Relaxed structures from a DFT study of interstitial H in amorphous In-Ga oxide (In:Ga = 2:1)

They can include metastable forms and reference structures, such as a clean host or a free molecule. Learned potentials proposed many of the starting structures, and made any amorphous part.

A periodic cell (Ga24HIn48O108, charge -1), relaxed in r2SCAN:
181
Lattice="13.109 0 0 0 13.109 0 0 0 13.109" pbc="T T T"
In 10.451 1.133 0.077
O 6.25 0.956 0.162
O 1.629 9.837 0.241
In 3.743 10.28 0.152
In 0.267 11.379 0.412
O 8.883 12.671 0.447
O 1.11 5.014 0.633
In 4.198 1.111 0.806
O 8.753 2.173 0.776
O 7.148 4.325 0.868
Ga 10.493 9.168 0.864
O 3.572 12.188 0.919
O 1.045 2.067 1.043
O 10.894 4.585 1.019
O 11.378 7.519 1.013
O 4.306 3.302 1.149
In 7.086 9.717 1.134
In 12.806 3.774 1.515
In 0.553 7.226 1.455
O 11.87 10.277 1.626
In 4.78 7.357 1.731
O 4.897 9.472 1.677
In 9.085 3.966 1.78
O 9.148 10.098 1.818
In 7.463 0.494 1.858
In 2.77 4.67 1.905
O 2.644 6.916 2.04
O 6.498 11.661 1.976
In 10.307 11.911 1.996
Ga 5.82 3.94 2.14
O 11.248 0.663 2.151
O 8.918 6.081 2.154
O 0.919 12.292 2.178
O 6.735 7.851 2.481
Ga 2.714 12.382 2.546
O 4.641 5.39 2.596
O 12.623 5.803 2.64
Ga 10.792 6.482 2.564
In 0.193 1.102 2.669
O 3.593 0.895 2.882
O 6.324 2.25 3.003
O 0.739 8.56 3.055
O 1.524 3.705 3.231
O 12.072 2.885 3.315
O 8.844 0.052 3.414
Ga 7.617 6.584 3.434
O 10.319 8.241 3.36
O 9.24 3.208 3.629
In 5.454 10.82 3.576
O 6.7 4.931 3.726
In 12.45 9.901 3.685
O 3.319 11.096 3.704
Ga 9.328 9.792 3.777
In 10.401 1.575 3.965
In 2.267 7.508 4.023
O 10.701 11.066 4.014
O 7.615 10.422 4.204
O 10.724 5.764 4.361
O 1.051 1.008 4.521
In 4.895 1.321 4.485
In 12.569 4.654 4.476
Ga 4.835 5.352 4.58
Ga 2.129 2.669 4.704
In 7.527 3.217 4.667
O 4.205 7.103 4.714
O 3.836 3.802 4.769
O 0.526 11.315 4.841
O 5.823 12.576 4.903
O 7.776 7.094 5.196
Ga 2.255 10.791 5.19
In 7.982 12.386 5.248
O 1.091 6.276 5.265
In 10.295 7.476 5.393
O 5.238 9.759 5.496
O 11.522 0.876 5.586
O 12.045 8.802 5.585
O 2.336 8.973 5.593
O 9.374 9.334 5.722
Ga 0.037 12.929 5.739
O 8.801 1.411 5.846
O 0.905 3.585 5.847
O 3.318 1.669 5.875
O 6.096 2.36 5.918
In 7.298 9.206 5.991
O 11.395 3.832 6.157
O 8.079 4.399 6.359
O 5.43 5.298 6.361
In 0.632 8.048 6.587
In 4.332 8.172 6.57
In 11.001 10.423 6.626
O 2.961 11.675 6.619
Ga 1.269 5.112 6.832
Ga 7.088 5.996 6.763
O 9.535 11.948 6.765
In 5.082 11.561 6.886
Ga 10.149 0.555 6.981
In 4.33 3.421 6.966
O 7.125 11.174 6.959
In 12.589 2.49 7.113
O 0.782 0.834 7.233
In 9.956 4.707 7.235
O 9.59 6.814 7.217
O 12.263 11.957 7.158
O 6.414 7.826 7.362
In 7.575 2.384 7.466
In 2.845 0.504 7.646
O 2.923 5.017 7.584
O 0.052 6.325 7.58
O 0.616 9.654 7.837
O 4.923 0.273 7.951
O 2.964 7.792 8.087
O 11.202 1.332 8.324
O 8.51 0.642 8.383
O 10.695 9.322 8.407
O 4.517 10.107 8.4
O 0.389 3.843 8.534
O 3.094 2.413 8.586
O 5.891 3.102 8.555
O 8.968 3.419 8.686
In 2.47 10.046 8.676
O 7.141 5.772 8.752
Ga 10.269 7.537 8.812
In 8.094 11.672 8.755
In 12.927 12.934 8.932
Ga 3.045 6.19 9.006
O 10.661 5.496 9.101
Ga 6.995 7.716 9.201
O 1.961 12.141 9.175
O 7.471 9.666 9.41
Ga 1.609 2.856 9.524
In 12.735 5.619 9.483
In 12.509 9.539 9.533
In 5.597 1.147 9.761
Ga 5.971 4.524 9.827
In 9.576 1.787 9.879
O 4.498 5.666 10.041
O 8.785 7.506 9.985
O 11.849 7.596 9.999
O 0.568 1.421 10.084
O 6.4 12.218 10.061
In 8.911 5.135 10.194
O 1.606 6.098 10.172
O 12.121 11.46 10.163
In 5.532 10.219 10.317
O 1.324 9.48 10.401
O 5.713 8.038 10.504
O 9.113 11.425 10.748
O 3.762 0.622 10.785
O 7.614 1.354 10.88
Ga 2.556 12.287 10.925
O 10.662 0.647 11.148
O 5.418 3 11.074
O 1.759 3.475 11.318
O 7.163 4.884 11.294
In 8.608 9.358 11.257
O 3.748 10.91 11.257
Ga 10.806 11.918 11.328
O 9.579 3.363 11.368
H 3.705 1.156 11.609
O 12.391 5.192 11.556
Ga 4.622 6.875 11.624
Ga 1.422 5.448 11.945
Ga 1.767 8.644 11.917
In 11.434 7.19 12.014
In 7.43 12.538 11.951
In 3.754 3.532 12.149
O 9.724 5.905 12.096
O 10.68 9.302 12.093
O 1.257 12.703 12.147
In 0.623 1.649 12.159
O 3.538 8.286 12.239
O 6.785 10.49 12.237
In 7.295 2.845 12.321
Ga 10.943 4.213 12.277
O 3.321 5.546 12.429
O 0.601 7.315 12.461
O 11.93 2.612 12.791
O 11.499 12.197 13.029
In 7.788 6.322 13.082
O 5.745 6.75 13.092
O 8.338 8.34 13.098

A periodic cell (Ga24HIn48O108, charge -1), relaxed in HSE06:
181
Lattice="13.109 0 0 0 13.109 0 0 0 13.109" pbc="T T T"
In 10.453 1.115 0.07
In 3.745 10.266 0.121
O 6.267 0.952 0.184
O 1.639 9.866 0.237
In 0.287 11.406 0.405
O 8.887 12.67 0.463
In 4.175 1.134 0.75
O 8.766 2.186 0.737
O 1.115 5.009 0.663
O 7.168 4.337 0.876
Ga 10.58 9.185 0.89
O 3.628 12.172 0.876
O 0.991 2.063 1.043
O 10.906 4.509 0.956
O 11.378 7.507 1.053
In 7.084 9.703 1.118
O 4.328 3.353 1.223
In 12.802 3.756 1.504
In 0.539 7.154 1.5
O 4.911 9.446 1.62
O 11.905 10.313 1.641
In 4.795 7.351 1.718
In 9.106 3.969 1.759
O 9.174 10.051 1.802
In 7.457 0.482 1.862
In 2.785 4.679 1.943
O 6.533 11.626 1.999
In 10.29 11.9 1.993
O 11.258 0.63 2.139
O 2.642 6.92 2.063
O 0.976 12.318 2.146
Ga 5.835 3.974 2.168
O 8.968 6.053 2.235
O 6.741 7.833 2.477
Ga 2.774 12.365 2.492
O 4.642 5.436 2.65
Ga 10.784 6.514 2.646
In 0.203 1.088 2.669
O 12.568 5.751 2.664
O 3.653 0.865 2.846
O 6.341 2.259 3.019
O 0.706 8.535 3.062
O 1.522 3.693 3.221
O 12.053 2.861 3.291
O 8.837 0.046 3.408
Ga 7.622 6.582 3.448
O 10.341 8.249 3.414
O 9.236 3.177 3.599
In 5.483 10.835 3.596
O 6.705 4.932 3.731
In 12.472 9.926 3.7
O 3.349 11.077 3.665
Ga 9.337 9.792 3.785
In 10.395 1.551 3.935
In 2.302 7.588 4.022
O 10.703 11.063 3.989
O 7.637 10.426 4.225
O 1.024 1.053 4.526
In 4.91 1.313 4.47
In 12.493 4.582 4.483
O 10.758 5.801 4.46
Ga 4.81 5.401 4.612
Ga 2.111 2.71 4.718
In 7.537 3.226 4.657
O 3.755 3.902 4.833
O 4.204 7.155 4.767
O 0.552 11.355 4.807
O 5.853 12.59 4.899
O 7.75 7.112 5.209
Ga 2.284 10.844 5.168
O 1.144 6.374 5.269
In 7.992 12.388 5.257
In 10.339 7.524 5.449
O 5.261 9.787 5.507
O 11.49 0.846 5.555
O 12.062 8.857 5.608
O 2.343 9.037 5.601
O 9.379 9.352 5.742
Ga 0.028 12.954 5.723
O 8.771 1.398 5.845
O 3.329 1.7 5.835
O 0.865 3.645 5.845
O 6.085 2.389 5.897
In 7.306 9.211 6.003
O 11.347 3.761 6.167
O 8.077 4.409 6.346
O 5.436 5.304 6.37
O 3.021 11.785 6.527
In 0.645 8.086 6.586
In 4.335 8.232 6.599
In 10.992 10.444 6.659
Ga 1.314 5.195 6.753
Ga 7.084 6.008 6.765
O 9.536 11.963 6.78
In 5.093 11.584 6.899
Ga 10.141 0.576 6.96
In 4.324 3.443 6.955
O 7.128 11.184 6.97
O 12.296 11.946 7.136
O 0.776 0.853 7.22
In 12.591 2.511 7.166
In 9.947 4.715 7.218
O 9.595 6.815 7.223
In 7.557 2.399 7.449
O 6.411 7.846 7.375
In 2.854 0.528 7.611
O 2.905 5.017 7.603
O 0.089 6.34 7.578
O 0.649 9.633 7.889
O 4.928 0.292 7.952
O 2.989 7.8 8.111
O 11.191 1.315 8.311
O 8.47 0.655 8.384
O 10.728 9.29 8.397
O 4.497 10.124 8.391
O 3.058 2.421 8.549
O 5.88 3.103 8.551
O 0.332 3.816 8.596
O 8.96 3.417 8.654
O 7.136 5.775 8.756
Ga 10.263 7.524 8.83
In 2.478 9.985 8.777
In 8.074 11.688 8.769
In 12.963 12.9 8.904
Ga 3.029 6.189 9.016
O 10.661 5.498 9.085
O 1.975 12.108 9.149
Ga 6.981 7.714 9.213
O 7.463 9.674 9.421
Ga 1.589 2.84 9.526
In 12.739 5.63 9.474
In 12.506 9.511 9.548
In 5.609 1.155 9.755
Ga 5.955 4.519 9.835
In 9.556 1.788 9.853
O 4.505 5.693 10.025
O 8.772 7.513 9.981
O 11.829 7.585 10.034
O 0.593 1.369 10.077
O 12.104 11.447 10.123
O 6.403 12.224 10.065
In 8.918 5.12 10.178
O 1.595 6.098 10.188
In 5.545 10.227 10.312
O 1.292 9.445 10.448
O 5.703 8.049 10.517
O 3.784 0.602 10.746
O 9.115 11.397 10.742
O 7.591 1.358 10.888
Ga 2.57 12.288 10.896
O 10.578 0.631 11.145
O 5.406 3.019 11.075
O 3.735 10.877 11.216
O 9.606 3.367 11.299
O 1.736 3.454 11.314
O 7.178 4.861 11.282
In 8.591 9.349 11.267
Ga 10.805 11.925 11.295
O 12.389 5.186 11.548
H 3.71 1.139 11.559
Ga 4.589 6.853 11.62
Ga 1.419 5.411 11.953
In 11.409 7.148 12.048
Ga 1.733 8.616 11.969
In 7.44 12.546 11.952
O 9.698 5.89 12.091
O 10.646 9.241 12.129
O 1.284 12.701 12.132
In 0.65 1.636 12.152
In 3.73 3.452 12.203
Ga 10.97 4.155 12.233
O 3.507 8.257 12.237
O 6.784 10.53 12.24
In 7.268 2.83 12.335
O 3.305 5.482 12.401
O 0.576 7.296 12.515
O 11.937 2.551 12.728
In 7.739 6.291 13.002
O 8.197 8.305 13.037
O 11.512 12.176 12.99
O 5.697 6.675 13.086

A periodic cell (Ga24HIn48O108, charge -1), relaxed in r2SCAN:
181
Lattice="13.109 0 0 0 13.109 0 0 0 13.109" pbc="T T T"
In 7.744 6.363 0.01
O 8.3 8.375 0.001
In 10.392 1.157 0.083
O 5.689 6.76 0.093
O 6.304 0.926 0.154
O 1.593 9.8 0.197
In 3.684 10.22 0.162
In 0.269 11.371 0.411
In 4.264 0.876 0.547
O 8.908 12.69 0.52
O 0.913 5.091 0.642
O 4.233 3.013 0.707
O 8.746 2.197 0.846
O 7.092 4.273 0.816
Ga 10.477 9.143 0.911
O 3.424 12.144 0.881
O 0.936 2.008 0.999
O 11.375 7.497 1.004
In 7.057 9.734 1.148
O 10.849 4.69 1.156
In 0.513 7.204 1.416
In 12.781 3.754 1.59
In 2.755 4.629 1.565
O 11.874 10.26 1.621
O 4.868 9.454 1.67
Ga 5.666 3.679 1.847
In 9.004 3.993 1.825
O 9.134 10.122 1.826
In 7.468 0.488 1.886
O 2.639 6.849 1.946
In 4.771 7.312 1.925
O 6.447 11.677 1.997
In 10.349 11.91 1.982
O 8.823 6.107 2.124
O 11.218 0.692 2.181
O 0.902 12.241 2.21
O 4.61 5.073 2.438
Ga 10.771 6.413 2.511
O 6.729 7.922 2.534
In 0.166 1.065 2.649
Ga 2.7 12.412 2.568
O 12.638 5.841 2.746
O 3.679 0.878 2.755
O 6.281 2.264 2.957
O 0.762 8.566 2.984
O 1.671 3.647 3.08
O 10.301 8.241 3.318
O 12.084 2.907 3.394
O 8.818 0.097 3.465
Ga 7.614 6.643 3.473
In 5.461 10.78 3.611
O 9.192 3.233 3.672
In 12.475 9.884 3.668
O 3.34 11.136 3.73
O 6.661 5.051 3.806
Ga 9.338 9.814 3.768
In 2.192 7.387 3.931
In 10.377 1.605 3.988
O 10.735 11.076 3.995
O 4.263 7.119 4.242
O 7.628 10.459 4.226
O 10.615 5.74 4.331
In 4.903 1.255 4.431
O 1.064 0.979 4.475
In 12.494 4.7 4.545
Ga 4.861 5.338 4.463
Ga 2.128 2.691 4.617
In 7.462 3.307 4.675
O 3.81 3.911 4.933
O 0.551 11.276 4.859
O 5.815 12.541 4.934
O 7.848 7.192 5.211
Ga 2.27 10.687 5.177
O 1.113 6.232 5.285
In 7.985 12.423 5.277
In 10.304 7.492 5.356
O 2.39 8.855 5.496
O 5.261 9.67 5.534
O 11.529 0.912 5.595
O 12.086 8.783 5.565
O 9.429 9.375 5.702
Ga 0.031 12.924 5.712
O 3.305 1.631 5.768
O 0.917 3.579 5.799
O 8.785 1.491 5.902
O 6.061 2.372 5.888
In 7.366 9.271 6.03
O 11.428 3.909 6.262
O 5.335 5.834 6.282
O 7.975 4.468 6.397
In 4.431 7.876 6.389
In 0.694 8.041 6.573
In 11.025 10.47 6.581
O 2.975 11.526 6.65
O 9.569 12.011 6.708
Ga 7.113 6.134 6.771
Ga 1.317 5.067 6.862
In 5.106 11.464 6.931
Ga 10.143 0.615 6.997
In 4.26 3.332 6.966
O 7.162 11.225 7.001
In 12.641 2.506 7.136
O 0.801 0.82 7.181
O 9.628 6.834 7.199
O 12.307 11.961 7.168
In 9.885 4.712 7.255
O 6.553 7.95 7.437
In 2.833 0.386 7.507
In 7.516 2.38 7.517
O 2.975 4.96 7.634
O 0.139 6.332 7.599
O 0.727 9.678 7.786
O 4.937 0.242 7.903
O 3.095 7.749 8.018
O 11.237 1.376 8.323
O 10.755 9.346 8.347
O 8.563 0.693 8.424
O 5.814 3.263 8.459
O 0.523 3.846 8.522
O 3.175 2.138 8.594
O 4.581 10.205 8.57
O 8.921 3.438 8.72
In 2.55 10.085 8.697
O 7.169 5.853 8.767
Ga 10.307 7.578 8.778
In 8.034 11.806 8.838
In 13.015 12.951 8.939
Ga 3.078 6.19 9.036
O 10.667 5.512 9.094
Ga 7.048 7.828 9.251
O 2.088 12.225 9.259
In 12.562 9.566 9.447
In 12.747 5.614 9.467
O 7.5 9.818 9.493
Ga 1.765 2.913 9.604
In 5.128 1.166 9.787
Ga 6.018 4.617 9.781
In 9.709 1.848 9.91
O 0.637 1.466 10.031
H 3.211 3.861 9.974
O 8.839 7.6 9.974
O 11.879 7.628 9.957
O 4.578 5.813 10.115
O 12.155 11.469 10.13
O 6.322 12.422 10.147
In 8.93 5.22 10.221
O 1.621 6.088 10.196
O 1.351 9.468 10.345
In 5.555 10.332 10.435
O 5.865 8.138 10.641
O 9.173 11.534 10.782
O 5.588 2.937 10.989
O 8.038 1.307 11.108
Ga 2.603 12.505 11.057
O 10.958 0.763 11.162
O 7.16 4.964 11.297
In 8.642 9.44 11.298
Ga 10.887 12.009 11.31
O 9.605 3.47 11.38
O 3.778 11.074 11.355
O 3.674 0.939 11.452
O 1.514 3.419 11.524
O 12.334 5.232 11.535
In 3.718 3.525 11.748
Ga 4.707 6.965 11.659
Ga 1.324 5.371 11.946
Ga 1.731 8.613 11.861
In 11.435 7.257 11.975
In 7.477 12.602 11.982
In 0.39 1.644 12.109
O 9.707 5.978 12.142
O 3.517 8.302 12.127
O 10.668 9.311 12.134
O 1.121 12.723 12.123
In 7.402 2.877 12.254
O 6.837 10.573 12.267
Ga 10.905 4.326 12.375
O 0.553 7.33 12.421
O 3.229 5.408 12.531
O 11.813 2.714 12.916
O 11.484 12.205 13.058

A periodic cell (Ga24HIn48O108, charge -1), relaxed in HSE06:
181
Lattice="13.109 0 0 0 13.109 0 0 0 13.109" pbc="T T T"
In 7.732 6.345 0.014
In 10.381 1.149 0.072
O 5.667 6.706 0.058
In 3.69 10.207 0.122
O 6.334 0.877 0.167
O 1.61 9.823 0.167
In 0.296 11.386 0.405
In 4.306 0.847 0.535
O 8.934 12.682 0.54
O 4.261 2.959 0.689
O 0.852 5.072 0.667
O 8.751 2.193 0.842
O 7.095 4.259 0.815
O 3.459 12.128 0.849
Ga 10.531 9.148 0.941
O 0.879 2.005 0.984
O 11.36 7.478 1.033
O 10.819 4.661 1.139
In 7.041 9.717 1.131
In 0.484 7.141 1.45
In 12.731 3.726 1.58
In 2.731 4.61 1.568
O 4.874 9.415 1.593
O 11.906 10.272 1.631
Ga 5.652 3.659 1.833
In 8.993 3.977 1.833
O 9.149 10.098 1.809
In 7.482 0.46 1.891
In 4.752 7.287 1.885
O 2.621 6.826 1.962
O 6.464 11.637 2.014
In 10.373 11.894 1.962
O 8.816 6.086 2.146
O 11.232 0.67 2.177
O 0.946 12.258 2.187
O 4.597 5.047 2.434
Ga 10.74 6.416 2.546
O 6.702 7.886 2.507
Ga 2.744 12.383 2.536
In 0.183 1.059 2.643
O 3.729 0.83 2.744
O 12.588 5.802 2.774
O 6.277 2.27 2.964
O 0.728 8.533 2.989
O 1.692 3.595 3.065
O 10.279 8.238 3.335
O 12.061 2.899 3.386
O 8.804 0.1 3.479
Ga 7.594 6.646 3.479
In 5.482 10.799 3.637
O 9.17 3.203 3.673
In 12.493 9.899 3.681
O 3.362 11.103 3.703
O 6.641 5.064 3.832
Ga 9.339 9.826 3.762
In 2.2 7.417 3.93
In 10.371 1.583 3.961
O 10.739 11.075 3.966
O 4.252 7.133 4.229
O 7.64 10.475 4.242
In 4.908 1.262 4.43
O 10.596 5.756 4.372
O 1.027 1.007 4.482
Ga 4.843 5.357 4.468
Ga 2.112 2.711 4.637
In 12.43 4.666 4.555
In 7.448 3.326 4.676
O 0.571 11.294 4.837
O 5.824 12.559 4.939
O 3.772 3.968 4.989
O 7.853 7.217 5.205
Ga 2.289 10.709 5.169
O 1.127 6.281 5.293
In 7.985 12.444 5.296
In 10.288 7.518 5.367
O 2.388 8.878 5.499
O 5.272 9.683 5.544
O 11.491 0.893 5.577
O 12.077 8.812 5.564
O 3.305 1.648 5.746
O 9.43 9.401 5.708
Ga 0.014 12.941 5.698
O 0.89 3.619 5.801
O 8.746 1.474 5.919
O 6.05 2.397 5.886
In 7.371 9.302 6.036
O 11.409 3.895 6.286
O 5.337 5.899 6.274
O 7.973 4.489 6.395
In 4.435 7.895 6.386
In 0.676 8.066 6.553
In 11.013 10.481 6.602
O 3.006 11.587 6.602
Ga 1.335 5.114 6.835
Ga 7.113 6.16 6.764
O 9.561 12.021 6.758
In 5.104 11.496 6.942
Ga 10.129 0.638 6.989
In 4.237 3.341 6.981
O 7.152 11.257 7.005
O 12.324 11.95 7.146
O 0.783 0.833 7.172
In 12.643 2.527 7.173
O 9.649 6.84 7.201
In 9.876 4.728 7.258
O 6.588 7.98 7.433
In 2.821 0.405 7.499
In 7.506 2.408 7.517
O 0.183 6.365 7.623
O 2.961 4.975 7.663
O 0.766 9.664 7.805
O 4.907 0.263 7.936
O 3.158 7.766 8.055
O 11.224 1.382 8.31
O 10.806 9.322 8.333
O 8.539 0.724 8.443
O 5.805 3.3 8.45
O 0.495 3.853 8.549
O 3.123 2.171 8.559
O 4.58 10.252 8.572
O 8.922 3.45 8.709
In 2.57 10.049 8.74
O 7.167 5.88 8.768
Ga 10.325 7.574 8.787
In 8.059 11.829 8.83
In 13.032 12.923 8.915
O 10.67 5.53 9.095
Ga 3.071 6.202 9.061
Ga 7.085 7.862 9.23
O 2.087 12.209 9.246
In 12.588 9.548 9.447
In 12.756 5.632 9.474
O 7.53 9.853 9.488
Ga 1.731 2.897 9.603
In 5.142 1.149 9.811
Ga 6.017 4.636 9.777
In 9.712 1.856 9.903
O 0.616 1.434 10.016
H 3.266 3.824 10
O 8.851 7.624 9.967
O 11.88 7.632 9.987
O 12.163 11.454 10.107
O 6.36 12.448 10.146
In 8.934 5.232 10.217
O 4.577 5.83 10.151
O 1.623 6.07 10.233
O 1.358 9.425 10.356
In 5.59 10.387 10.41
O 5.892 8.199 10.603
O 9.198 11.528 10.783
O 5.615 2.904 10.989
Ga 2.608 12.495 11.041
O 10.956 0.763 11.157
O 8.103 1.297 11.163
O 9.605 3.485 11.349
O 7.169 4.949 11.281
In 8.639 9.446 11.309
O 3.788 11.059 11.324
Ga 10.909 12.016 11.291
O 3.698 0.907 11.434
O 1.492 3.381 11.494
O 12.324 5.229 11.533
Ga 4.785 7.052 11.605
In 3.729 3.5 11.749
Ga 1.716 8.577 11.883
Ga 1.303 5.31 11.969
In 11.428 7.243 11.997
In 7.517 12.598 11.985
In 0.365 1.63 12.092
O 9.693 5.98 12.14
O 3.506 8.269 12.114
O 1.137 12.731 12.117
In 7.419 2.878 12.247
O 10.639 9.269 12.171
O 6.853 10.6 12.255
Ga 10.893 4.319 12.365
O 0.526 7.329 12.467
O 3.152 5.289 12.61
O 11.789 2.698 12.891
O 11.508 12.187 13.038
O 8.193 8.357 13.062

A periodic cell (Ga24HIn48O108, charge -1), relaxed in r2SCAN:
181
Lattice="13.109 0 0 0 13.109 0 0 0 13.109" pbc="T T T"
O 5.664 6.591 0.005
In 4.068 10.277 0.024
O 6.461 0.91 0.1
In 11.039 1.227 0.242
O 2.653 2.495 0.152
In 7.762 6.563 0.338
In 0.373 11.406 0.339
In 4.324 1.144 0.412
O 5.122 3.2 0.414
O 1.855 9.975 0.411
O 0.89 4.954 0.597
O 8.529 12.052 0.639
O 11.147 3.969 0.737
O 3.878 12.201 0.841
O 7.48 4.295 0.877
Ga 10.747 9.169 0.947
O 13.095 1.713 0.951
In 7.259 10.175 0.985
O 9.211 1.799 1.077
O 11.42 7.437 1.146
In 2.809 4.503 1.449
In 0.511 6.952 1.54
H 5.466 12.082 1.563
In 9.348 3.818 1.701
O 12.01 10.368 1.661
In 12.93 3.64 1.847
In 4.841 7.281 1.825
O 5.156 9.453 1.788
In 7.591 0.621 1.853
O 9.278 9.85 1.933
Ga 5.993 3.832 1.977
O 2.649 6.795 1.964
In 10.21 11.834 2.054
O 6.254 11.918 2.141
O 6.942 7.343 2.216
O 9.157 5.914 2.345
Ga 2.839 12.501 2.343
O 11.419 0.324 2.443
O 4.584 4.992 2.409
In 0.429 0.446 2.576
O 3.788 0.984 2.65
Ga 10.833 6.568 2.836
O 6.431 2.206 2.94
O 1.693 3.436 2.901
O 12.493 5.635 2.864
O 0.645 8.436 3.016
O 11.915 2.832 3.452
Ga 7.719 6.377 3.534
O 8.824 13.063 3.465
O 10.644 8.293 3.583
O 3.331 11.193 3.555
O 9.267 3.161 3.652
O 6.61 4.861 3.747
In 5.406 10.645 3.664
In 12.469 9.842 3.759
In 2.358 7.667 3.864
Ga 9.393 9.715 3.884
In 10.404 1.449 3.98
O 4.417 7.22 4.121
O 10.721 11.023 4.099
O 7.63 10.361 4.152
In 4.894 1.212 4.401
Ga 4.742 5.354 4.379
O 0.874 1.09 4.477
Ga 2.004 2.723 4.598
O 0.553 11.46 4.625
In 7.54 3.17 4.662
In 12.036 4.436 4.689
O 10.572 5.857 4.661
O 3.525 4.088 4.935
O 5.79 12.49 4.944
Ga 2.284 10.933 5.072
O 7.667 7.134 5.191
In 7.939 12.368 5.294
O 1.653 6.561 5.439
O 2.437 9.126 5.438
O 5.244 9.677 5.537
O 11.411 0.866 5.742
O 3.249 1.707 5.687
O 0.71 3.713 5.709
In 10.649 7.598 5.682
Ga 13.107 13 5.731
O 5.975 2.393 5.797
O 12.277 8.938 5.78
O 9.43 9.328 5.796
O 8.637 1.35 5.906
In 7.337 9.194 6.007
O 5.17 5.784 6.23
O 7.895 4.464 6.335
O 11.041 3.655 6.36
In 4.386 7.916 6.368
O 3.029 11.848 6.443
Ga 1.311 5.21 6.635
Ga 6.953 6.078 6.716
In 0.969 8.153 6.737
In 11.047 10.512 6.699
In 4.189 3.474 6.877
In 5.064 11.515 6.937
O 9.552 11.954 6.911
O 7.131 11.164 6.954
Ga 10.018 0.624 7.129
O 0.77 0.936 7.199
In 12.453 2.475 7.201
O 12.483 11.898 7.152
O 9.582 6.89 7.273
In 9.696 4.766 7.374
O 13.071 6.344 7.377
O 6.4 7.936 7.377
In 2.86 0.54 7.537
In 7.4 2.349 7.501
O 2.745 4.928 7.739
O 4.957 0.304 7.978
O 3.005 7.784 7.963
O 0.792 9.644 8.103
O 5.775 3.405 8.255
O 8.495 0.666 8.457
O 11.169 1.264 8.508
O 3.109 2.392 8.492
O 0.225 3.819 8.53
O 10.718 9.358 8.465
O 4.533 10.203 8.5
O 8.78 3.416 8.72
O 7.065 5.889 8.676
In 8.142 11.649 8.75
Ga 10.284 7.546 8.86
In 13.071 12.943 8.938
Ga 2.973 6.248 9.007
In 2.563 10.092 9.102
O 10.588 5.505 9.183
Ga 6.947 7.774 9.192
O 2.095 12.23 9.189
In 12.717 5.69 9.341
Ga 1.589 2.906 9.35
O 7.49 9.676 9.448
Ga 5.928 4.628 9.65
In 12.493 9.581 9.654
In 5.447 1.074 9.868
O 0.918 1.337 10.048
In 9.511 1.887 9.992
O 8.77 7.496 9.972
O 11.818 7.607 10.049
O 4.395 5.714 10.094
O 1.515 6.325 10.14
O 6.539 12.261 10.103
O 12.039 11.591 10.153
In 8.889 5.268 10.445
In 5.593 10.311 10.361
O 5.688 8.088 10.509
O 5.253 3.062 10.711
O 1.173 9.608 10.717
O 7.431 1.602 10.792
O 9.143 11.274 10.764
O 1.697 3.713 11.033
Ga 2.701 12.514 10.963
O 3.612 10.878 11.076
O 7.012 4.891 11.175
In 8.806 9.247 11.174
O 3.942 0.727 11.331
Ga 10.739 12.03 11.344
O 9.617 3.507 11.37
O 12.394 5.247 11.456
O 9.831 0.523 11.554
Ga 4.657 6.928 11.629
O 12.015 2.225 11.734
In 3.682 3.652 11.775
Ga 1.305 5.519 11.886
In 7.678 12.782 11.87
Ga 11.287 3.874 12.008
In 0.946 1.786 12.137
In 11.413 7.09 12.096
In 6.919 3.023 12.245
Ga 1.763 8.704 12.159
O 10.777 9.203 12.193
O 1.368 12.776 12.219
O 9.533 6.144 12.314
O 3.555 8.308 12.266
O 6.111 10.756 12.424
O 3.164 5.521 12.517
O 0.582 7.34 12.565
O 8.036 8.61 12.947
O 11.549 12.229 13.004
